Relaxed crystal structures

MgBe2Te2Se (P3m1), relaxed in r2SCAN+rVV10:
{"group": "P3m1", "cell": {"a": 4.051, "c": 10.009}, "sites": [["Mg", "1a", 0, 0, 0], ["Te", "1a", 0, 0, 0.2787], ["Be", "1b", "1/3", "2/3", 0.3592], ["Te", "1b", "1/3", "2/3", 0.6025], ["Be", "1c", "2/3", "1/3", 0.6835], ["Se", "1c", "2/3", "1/3", 0.9057]]}

MgBe2Te2Se (P3m1), relaxed in r2SCAN+rVV10:
{"group": "P3m1", "cell": {"a": 4.047, "c": 19.998}, "sites": [["Mg", "1a", 0, 0, 0], ["Te", "1a", 0, 0, 0.1395], ["Be", "1b", "1/3", "2/3", 0.1798], ["Te", "1b", "1/3", "2/3", 0.3017], ["Be", "1c", "2/3", "1/3", 0.3414], ["Te", "1c", "2/3", "1/3", 0.4634], ["Be", "1a", 0, 0, 0.5031], ["Te", "1a", 0, 0, 0.625], ["Be", "1b", "1/3", "2/3", 0.6656], ["Se", "1b", "1/3", "2/3", 0.7769], ["Mg", "1c", "2/3", "1/3", 0.824], ["Se", "1c", "2/3", "1/3", 0.9519]]}

MgZn2Te2Se (P3m1), relaxed in r2SCAN+rVV10:
{"group": "P3m1", "cell": {"a": 4.268, "c": 20.927}, "sites": [["Mg", "1a", 0, 0, 0], ["Te", "1a", 0, 0, 0.134], ["Zn", "1b", "1/3", "2/3", 0.1776], ["Te", "1b", "1/3", "2/3", 0.3038], ["Zn", "1a", 0, 0, 0.3467], ["Te", "1a", 0, 0, 0.473], ["Zn", "1b", "1/3", "2/3", 0.5159], ["Te", "1b", "1/3", "2/3", 0.6422], ["Zn", "1a", 0, 0, 0.6857], ["Se", "1a", 0, 0, 0.8031], ["Mg", "1b", "1/3", "2/3", 0.8398], ["Se", "1b", "1/3", "2/3", 0.9628]]}

MgBe2Te2Se (P3m1), relaxed in r2SCAN+rVV10:
{"group": "P3m1", "cell": {"a": 4.034, "c": 30.174}, "sites": [["Mg", "1a", 0, 0, 0], ["Te", "1a", 0, 0, 0.0924], ["Be", "1b", "1/3", "2/3", 0.1195], ["Te", "1b", "1/3", "2/3", 0.2008], ["Be", "1a", 0, 0, 0.2277], ["Te", "1a", 0, 0, 0.309], ["Be", "1b", "1/3", "2/3", 0.3359], ["Te", "1b", "1/3", "2/3", 0.4171], ["Be", "1a", 0, 0, 0.4441], ["Te", "1a", 0, 0, 0.5253], ["Be", "1b", "1/3", "2/3", 0.5523], ["Te", "1b", "1/3", "2/3", 0.6334], ["Be", "1a", 0, 0, 0.6611], ["Se", "1a", 0, 0, 0.7349], ["Mg", "1b", "1/3", "2/3", 0.7664], ["Se", "1b", "1/3", "2/3", 0.8511], ["Mg", "1c", "2/3", "1/3", 0.8831], ["Se", "1c", "2/3", "1/3", 0.9679]]}
